Relaxed surfaces of Bi4SeS2 (R-3m)

Miller indices refer to the conventional cell with roughly a = 4.2 Å, c = 41.1 Å. A slab's termination, or an adsorbate's site, needn't be the most stable one. Unless it was free, the lattice is the bulk crystal's, which may come from another functional.

A (0001) slab with C added as an adsorbate (12 Bi, 1 C, 6 S and 3 Se atoms), relaxed in RPBE with the first 12 atoms held:
22
Lattice="0 7.2876 0 -6.3112 3.6438 0 0 0 25.2931" pbc="T T F"
Bi 0 0 3.822
Bi -2.104 3.644 3.822
Bi -4.207 7.288 3.822
Bi -2.104 1.215 5.641
Bi -4.207 4.858 5.641
Bi 0 4.858 5.641
S -4.207 2.429 10.261
S 0 2.429 10.261
S -2.104 6.073 10.261
Bi 0 0 11.643
Bi -2.104 3.644 11.643
Bi -4.207 7.288 11.643
Se -2.129 1.295 13.584
Se -4.151 4.796 13.584
Se -6.273 8.524 13.689
Bi -4.419 9.594 15.47
Bi -0.083 2.4 15.705
Bi -2.171 6.016 15.705
C -1.719 3.866 16.937
S -0.067 7.222 17.002
S -4.298 7.262 17.002
S -2.299 3.531 18.406

A (0001) slab with C added as an adsorbate (12 Bi, 1 C, 6 S and 3 Se atoms), relaxed in RPBE with the first 15 atoms held:
22
Lattice="0 7.2876 0 -6.3112 3.6438 0 0 0 25.2931" pbc="T T F"
S 0 0 5.881
S -2.104 3.644 5.881
S -4.207 7.288 5.881
Bi -4.207 2.429 7.243
Bi 0 2.429 7.243
Bi -2.104 6.073 7.243
Se -2.104 1.215 9.256
Se -4.207 4.858 9.256
Se 0 4.858 9.256
Bi 0 0 11.15
Bi -2.104 3.644 11.15
Bi -4.207 7.288 11.15
S -4.207 2.429 12.532
S 0 2.429 12.532
S -2.104 6.073 12.532
Bi -3.26 5.405 15.709
Bi -0.262 2.371 16.78
Bi -4.389 9.519 16.78
C -2.333 5.941 17.726
Bi -0.466 4.84 18.612
Bi -2.353 8.108 18.612
Bi -4.24 4.84 18.659

A (0001) slab (4 Bi, 2 S and 1 Se atoms), relaxed in r2SCAN+rVV10 with the first 3 atoms held:
7
Lattice="4.2075 0 0 -2.1037 3.6438 0 0 0 25.2202" pbc="T T F"
Se 2.104 1.215 10.463
Bi 0 0 12.344
S 0 2.429 13.695
S 0 0 7.233
Bi 0 2.429 8.538
Bi 2.104 1.215 16.26
Bi 0 0 18.028

A (10-11) slab (16 Bi, 8 S and 4 Se atoms), relaxed in r2SCAN+rVV10:
28
Lattice="4.2075 0 0 -2.1037 13.3576 0 0 0 29.5964" pbc="T T F"
S 2.104 9.718 7.6
Bi 0 11.137 8.281
Bi 0 4.795 9.163
Se 0 0.085 9.362
Bi 2.104 6.885 9.739
Bi 2.104 1.921 10.35
S 0 10.295 10.779
S 0 3.44 11.481
Bi 2.104 11.855 11.725
Bi 2.104 5.922 12.605
Se 2.104 0.404 12.907
Bi 0 7.888 13.454
Bi 0 2.339 14.25
S 2.104 10.607 14.372
S 2.104 3.744 15.224
Bi 0 12.012 15.346
Bi 0 6.464 16.143
Se 0 0.59 16.69
Bi 2.104 8.429 16.991
Bi 2.104 2.497 17.872
S 0 10.912 18.115
S 0 4.057 18.817
Bi 2.104 12.43 19.246
Bi 2.104 7.466 19.858
Se 2.104 0.909 20.235
Bi 0 9.556 20.433
Bi 0 3.214 21.316
S 2.104 4.634 21.997

A (01-12) slab (16 Bi, 8 S and 4 Se atoms), relaxed in r2SCAN+rVV10 with the first 11 atoms held:
28
Lattice="4.2075 0 0 0 13.5222 0 0 0 28.1839" pbc="T T F"
Bi 2.104 0.323 11.733
Bi 0 9.926 12.252
Bi 2.104 5.878 12.748
S 0 1.434 13.171
Se 2.104 11.558 13.785
S 0 8.16 14.399
Bi 2.104 3.717 14.822
Bi 0 13.191 15.318
Bi 2.104 9.271 15.837
Bi 0 5.223 16.332
S 2.104 0.78 16.755
Bi 2.104 5.601 7.186
S 0 9.146 7.71
Bi 0 3.352 8.474
Bi 2.104 10.441 8.792
Bi 0 6.608 9.108
S 2.104 1.846 9.565
Se 0 12.14 10.385
S 2.104 8.774 10.805
Bi 0 4.094 11.51
Se 0 10.8 17.388
S 2.104 7.543 17.978
Bi 0 3.616 18.877
Bi 2.104 12.705 19.115
Bi 0 9.02 19.552
Bi 2.104 5.594 19.79
S 0 0.401 20.137
Se 2.104 10.342 20.88

A (11-29) slab (24 Bi, 12 S and 6 Se atoms), relaxed in r2SCAN+rVV10 with the first 17 atoms held:
42
Lattice="7.2876 0 0 -1.2146 14.7235 0 0 0 25.349" pbc="T T F"
Se 2.429 8.411 10.516
S 1.215 4.589 11.031
Bi 6.073 14.53 11.091
Bi 4.858 10.111 11.323
Bi 3.644 5.81 11.611
Bi 2.429 1.39 11.842
S 0 11.332 11.902
Se 6.073 7.509 12.417
S 4.858 3.687 12.932
Bi 2.429 13.628 12.992
Bi 1.215 9.209 13.223
Bi 0 4.908 13.511
Bi 6.073 0.489 13.743
S 3.644 10.43 13.803
Se 2.429 6.608 14.318
S 1.215 2.785 14.833
Bi 6.073 12.727 14.892
Bi 5.645 0.856 7.1
S 1.347 6.141 7.483
Bi 0.852 2.472 7.801
Bi 4.72 12.57 7.79
Bi 3.384 7.464 8.062
S -0.075 13.026 8.209
Se 6.11 9.333 8.687
Bi 2.968 0.502 8.973
S 4.779 5.495 9.063
Bi 0.928 10.936 9.445
Bi -0.049 6.701 9.71
Bi 5.965 2.262 9.903
S 3.679 12.383 10.146
Bi 5.036 8.294 15.229
S 0.076 9.623 15.533
Bi 3.809 4.157 15.682
Bi 1.896 14.584 15.868
Se 6.147 5.709 16.117
S 4.885 1.952 16.658
Bi 1.739 7.237 17.002
Bi 3.968 12.598 17.048
Bi 0.079 2.619 17.136
S 3.762 8.758 17.435
Bi -0.79 14.221 17.661
Se 2.56 4.885 18.03

A (1 0 -1 28) slab (32 Bi, 16 S and 8 Se atoms), relaxed in r2SCAN+rVV10 with the first 26 atoms held:
56
Lattice="4.2075 0 0 0 36.5176 0 0 0 28.0026" pbc="T T F"
Bi 0 25.047 11.942
Bi 0 4.16 11.993
Se 0 9.37 12.01
Bi 0 14.58 12.028
Bi 0 30.211 12.079
S 0 19.597 12.539
S 2.104 2.537 12.809
Bi 2.104 7.554 13.32
Se 2.104 12.764 13.338
Bi 2.104 28.441 13.269
Bi 2.104 17.973 13.355
Bi 2.104 33.604 13.406
S 2.104 22.99 13.867
S 0 5.93 14.136
Bi 0 10.947 14.647
Bi 0 31.834 14.596
Bi 0 0.48 14.734
Se 0 16.157 14.665
Bi 0 21.367 14.683
S 0 26.384 15.194
S 2.104 9.324 15.463
Bi 2.104 35.228 15.924
Bi 2.104 14.341 15.974
Se 2.104 19.55 15.992
Bi 2.104 24.76 16.01
Bi 2.104 3.873 16.061
S 0 6.226 7.301
Bi 2.104 4.61 8.238
S 2.104 9.537 8.494
Bi 0 7.962 9.268
Se 0 2.841 9.367
Bi 0 23.212 9.511
S 0 12.82 9.885
Se 2.104 6.023 10.654
Bi 2.104 11.241 10.668
Bi 2.104 26.784 10.698
Bi 2.104 0.815 10.767
Bi 2.104 21.707 10.974
S 2.104 16.176 11.241
S 0 35.931 11.577
S 2.104 29.502 16.38
S 0 12.758 16.79
Bi 0 28.115 17.222
Bi 0 2.111 17.288
Bi 0 7.203 17.298
Bi 0 17.68 17.325
Se 0 22.917 17.339
S 2.104 16.089 18.111
Bi 2.104 10.627 18.257
Bi 2.104 5.513 18.59
Se 2.104 26.083 18.613
Bi 2.104 20.969 18.72
S 0 19.395 19.497
Bi 0 9.09 19.684
Bi 0 24.331 19.783
S 2.104 22.717 20.699

A (1 0 -1 10) slab (16 Bi, 8 S and 4 Se atoms), relaxed in r2SCAN+rVV10 with the first 12 atoms held:
28
Lattice="4.2075 0 0 0 18.0131 0 0 0 24.9383" pbc="T T F"
S 0 4.025 10.738
Bi 2.104 2.208 10.752
Se 0 0 11.124
S 0 13.988 11.51
Bi 2.104 15.805 11.495
Bi 2.104 11.292 12.327
Bi 0 9.178 12.612
Bi 0 4.665 13.443
S 2.104 6.482 13.429
Se 2.104 2.457 13.815
Bi 0 0.249 14.186
S 2.104 16.445 14.2
Bi 0 6.783 7.723
S 2.104 1.634 8.161
Bi 0 17.837 8.2
Se 2.104 15.718 8.54
Bi 0 13.449 8.927
S 2.104 11.779 9.104
Bi 0 9.32 9.395
Bi 2.104 6.816 9.881
Bi 0 13.654 15.057
Bi 2.104 11.15 15.543
S 0 8.691 15.834
Bi 2.104 7.021 16.011
Se 0 4.752 16.399
Bi 2.104 2.633 16.738
S 0 0.823 16.777
Bi 2.104 13.687 17.215

A (31-42) slab (44 Bi, 22 S and 11 Se atoms), relaxed in r2SCAN+rVV10 with the first 31 atoms held:
77
Lattice="13.5222 0 0 -2.6183 14.9426 0 0 0 26.9176" pbc="T T F"
S 9.469 5.213 11.267
Se -1.964 12.095 11.44
S 2.744 4.035 11.613
Bi 5.878 11.1 11.732
Bi 11.235 3.153 11.872
Bi 0.323 10.127 12.018
Bi 5.681 2.18 12.157
S 8.815 9.245 12.277
Se 0 1.185 12.449
S 2.089 8.067 12.622
Bi 7.842 0.189 12.742
Bi 10.581 7.185 12.881
Bi -0.331 14.159 13.027
Bi 5.026 6.212 13.167
S 8.16 13.277 13.286
Se -0.655 5.217 13.459
S 1.434 12.099 13.632
Bi 7.187 4.221 13.751
Bi 9.926 11.217 13.89
Bi 1.632 3.248 14.036
Bi 4.372 10.244 14.176
S 10.124 2.366 14.295
Se -1.309 9.248 14.468
S 3.398 1.188 14.641
Bi 6.532 8.253 14.76
Bi 11.89 0.306 14.9
Bi 0.978 7.28 15.046
Bi 3.717 14.276 15.185
S 9.469 6.398 15.304
Se -1.964 13.28 15.477
S 2.744 5.22 15.65
Bi 4.845 0.065 7.428
S 9.175 4.017 7.805
Bi 10.947 2.201 8.169
Se -2.592 14.919 8.508
Bi 4.896 14.33 8.646
S 8.589 7.945 8.654
Bi 10.341 6.062 8.948
Bi 0.203 13.19 9.025
Bi 6.378 2.159 9.098
Se 12.785 3.863 9.393
Bi 3.647 5.056 9.39
S 8.137 11.913 9.411
S 1.482 11.01 9.825
Bi 9.794 9.927 9.906
Bi 1.309 1.8 9.997
S 10.062 1.229 10.404
Bi 6.049 6.726 10.366
Bi 4.117 9.01 10.523
Se -1.344 7.987 10.689
Bi 9.353 13.799 10.715
S 3.451 0.053 10.781
Bi 1.097 6.108 11.002
Bi 3.689 13.101 11.146
Bi 5.906 12.275 15.772
Bi 11.116 4.325 15.916
S 8.762 10.38 16.137
Se 0.035 2.446 16.228
Bi 0.241 11.577 16.202
Bi 8.096 1.423 16.395
S 2.151 9.204 16.514
Bi 6.164 3.707 16.551
Bi 10.905 8.633 16.92
Bi 2.419 0.506 17.012
S 8.112 14.366 17.093
Bi 8.566 5.377 17.528
Se -0.572 6.57 17.524
S 1.457 13.463 17.506
Bi 5.835 8.275 17.819
Bi 9.392 12.186 17.892
Bi 1.872 4.371 17.97
S 3.624 2.488 18.264
Bi 4.699 11.046 18.271
Se -1.336 10.457 18.409
Bi 1.266 8.232 18.748
S 3.039 6.416 19.113
Bi 7.368 10.368 19.489

A (1 0 -1 22) slab (28 Bi, 14 S and 7 Se atoms), relaxed in r2SCAN+rVV10 with the first 21 atoms held:
49
Lattice="4.2075 0 0 0 29.849 0 0 0 27.8258" pbc="T T F"
Bi 0 5.09 11.808
Bi 2.104 22.637 11.991
S 2.104 17.155 12.102
Se 0 10.277 12.289
S 2.104 3.4 12.476
Bi 2.104 27.767 12.587
Bi 0 15.465 12.77
Bi 2.104 8.352 13.432
Bi 0 25.899 13.615
S 0 20.417 13.725
Se 2.104 13.539 13.913
S 0 6.662 14.1
Bi 0 1.18 14.211
Bi 2.104 18.727 14.394
Bi 0 11.614 15.056
Bi 2.104 29.161 15.239
S 2.104 23.678 15.349
Se 0 16.801 15.537
S 2.104 9.924 15.724
Bi 2.104 4.442 15.835
Bi 0 21.989 16.018
S 0 7.532 7.303
Bi 0 17.742 7.929
Bi 2.104 5.835 8.076
S 2.104 10.72 8.809
Se 0 4.002 9.093
Bi 2.104 16.089 9.223
Bi 2.104 21.228 9.326
Bi 0 9.073 9.433
Bi 2.104 1.857 10.305
S 0 13.826 10.489
Bi 0 19.428 10.462
Se 2.104 7.039 10.644
Bi 0 24.505 10.927
S 0 0.398 11.012
Bi 2.104 12.171 11.147
Bi 2.104 14.821 16.713
Bi 0 2.597 16.917
S 0 26.678 16.857
Bi 0 7.685 17.08
Se 2.104 20.016 17.188
S 0 13.177 17.349
Bi 2.104 25.207 17.536
Bi 2.104 6.063 18.412
Bi 0 17.963 18.395
Se 0 23.07 18.753
S 2.104 16.327 19.028
Bi 2.104 21.207 19.72
S 0 19.516 20.51

A (1 0 -1 31) slab (36 Bi, 18 S and 9 Se atoms), relaxed in r2SCAN+rVV10 with the first 33 atoms held:
63
Lattice="4.2075 0 0 -2.1037 39.9331 0 0 0 28.648" pbc="T T F"
Bi 0 14.22 11.741
S 2.104 38.707 11.708
Se 0 9.012 11.896
Bi 0 3.804 12.052
S 0 19.251 12.085
Bi 2.104 28.114 12.521
Bi 2.104 33.279 12.486
S 2.104 2.209 12.921
Bi 2.104 17.655 12.955
Se 2.104 12.448 13.11
Bi 2.104 7.24 13.266
S 2.104 22.686 13.299
Bi 0 31.55 13.734
Bi 0 36.715 13.7
S 0 5.645 14.135
Bi 0 21.091 14.169
Se 0 15.883 14.324
Bi 0 10.676 14.479
S 0 26.122 14.513
Bi 0 0.217 14.914
Bi 2.104 34.985 14.948
S 2.104 9.08 15.349
Bi 2.104 24.527 15.382
Se 2.104 19.319 15.538
Bi 2.104 14.111 15.693
S 2.104 29.558 15.727
Bi 2.104 3.653 16.127
Bi 0 38.421 16.162
S 0 12.516 16.563
Bi 0 27.962 16.596
Se 0 22.755 16.752
Bi 0 17.547 16.907
S 0 32.993 16.94
S 0 5.646 7.327
Bi 2.104 4.056 8.325
S 2.104 9.033 8.382
Bi 0 22.798 9.055
Bi 0 7.481 9.204
Se 0 2.324 9.515
S 0 12.388 9.664
Bi 2.104 26.399 10.044
Bi 2.104 10.822 10.493
Bi 2.104 21.309 10.534
Se 2.104 5.598 10.661
S 2.104 15.807 10.908
Bi 2.104 0.286 10.998
Bi 0 29.843 11.25
Bi 0 24.748 11.388
Bi 0 7.019 17.26
Bi 0 1.924 17.398
Bi 2.104 31.481 17.65
S 2.104 15.96 17.74
Se 2.104 26.169 17.987
Bi 2.104 10.458 18.114
Bi 2.104 20.944 18.155
Bi 2.104 5.368 18.604
S 0 19.378 18.984
Se 0 29.442 19.133
Bi 0 24.286 19.444
Bi 0 8.969 19.593
S 2.104 22.733 20.266
Bi 2.104 27.711 20.323
S 0 26.121 21.321

A (20-25) slab (24 Bi, 12 S and 6 Se atoms), relaxed in r2SCAN+rVV10 with the first 18 atoms held:
42
Lattice="4.2075 0 0 -2.1037 27.2888 0 0 0 26.6387" pbc="T T F"
Bi 0 5.63 11.146
Bi 0 15.343 11.421
Bi 0 25.184 11.666
Bi 2.104 7.609 11.94
S 2.104 16.931 12.304
Se 0 0 12.431
S 0 10.358 12.559
Bi 0 19.68 12.922
Bi 2.104 2.104 13.197
Bi 2.104 11.945 13.442
Bi 2.104 21.659 13.716
S 0 3.692 14.08
Se 0 14.05 14.207
S 0 24.408 14.335
Bi 2.104 6.441 14.699
Bi 2.104 16.154 14.973
Bi 2.104 25.995 15.218
Bi 0 8.42 15.493
S 0 22.66 7.718
Bi 2.104 4.169 7.772
Bi 0 6.296 8.239
Bi 2.104 24.146 8.277
Se 0 26.463 9.14
S 2.104 9.476 9.499
Bi 0 1.213 9.661
Bi 2.104 18.013 9.832
Bi 0 11.049 9.994
Bi 0 20.2 9.953
S 2.104 3.047 10.128
Se 2.104 13.33 10.782
S 2.104 23.551 10.858
Se 2.104 0.793 15.646
S 0 17.797 15.774
S 2.104 11.154 16.044
Bi 0 3.046 16.655
Bi 2.104 21.049 16.667
Bi 0 12.806 16.824
Bi 0 23.233 16.785
S 2.104 4.539 17.222
Se 2.104 14.85 17.476
Bi 0 17.16 18.352
S 2.104 18.64 18.933

A (1 0 -1 34) slab (40 Bi, 20 S and 10 Se atoms), relaxed in r2SCAN+rVV10 with the first 42 atoms held:
70
Lattice="4.2075 0 0 0 43.3858 0 0 0 29.1791" pbc="T T F"
Bi 0 13.904 11.495
S 0 18.943 11.699
Bi 2.104 32.977 11.707
Se 0 8.703 11.797
Bi 2.104 27.815 11.886
S 0 41.849 11.894
Bi 0 3.502 12.098
Bi 2.104 17.372 12.613
S 2.104 22.411 12.816
Bi 0 36.445 12.824
Se 2.104 12.171 12.914
S 2.104 1.931 13.012
Bi 0 31.283 13.003
Bi 2.104 6.97 13.215
Bi 0 20.841 13.73
S 0 25.879 13.933
Bi 2.104 39.913 13.941
Se 0 15.639 14.031
S 0 5.4 14.129
Bi 2.104 34.751 14.12
Bi 0 10.438 14.332
Bi 2.104 24.309 14.847
Bi 0 -0.004 15.059
Se 2.104 19.108 15.148
S 2.104 29.348 15.05
S 2.104 8.868 15.246
Bi 0 38.22 15.238
Bi 2.104 13.907 15.449
Bi 0 27.777 15.964
Bi 2.104 3.464 16.176
S 0 32.816 16.168
Se 0 22.576 16.265
S 0 12.336 16.363
Bi 2.104 41.688 16.355
Bi 0 17.375 16.566
Bi 2.104 31.246 17.081
Bi 0 6.932 17.293
S 2.104 36.284 17.285
Se 2.104 26.044 17.383
Bi 0 1.771 17.472
S 2.104 15.804 17.48
Bi 2.104 20.843 17.684
S 0 5.207 7.331
S 2.104 8.649 8.279
Bi 2.104 3.662 8.368
Bi 0 7.124 9.157
S 0 12.018 9.472
Se 0 1.953 9.61
Bi 2.104 25.817 9.594
Bi 2.104 10.475 10.339
Se 2.104 5.265 10.643
S 2.104 15.462 10.621
Bi 0 29.491 10.564
Bi 2.104 43.339 11.143
Bi 0 24.41 11.153
Bi 0 34.795 18.034
Bi 2.104 10.352 18.32
Se 0 29.49 18.527
Bi 2.104 5.239 18.602
S 0 19.279 18.562
Bi 0 24.271 18.836
Bi 0 13.806 19.212
Se 2.104 32.792 19.576
Bi 0 8.736 19.714
S 2.104 22.73 19.709
Bi 2.104 27.642 20.034
Bi 2.104 12.311 20.665
Bi 0 31.092 20.811
S 0 26.115 20.9
S 2.104 29.531 21.857
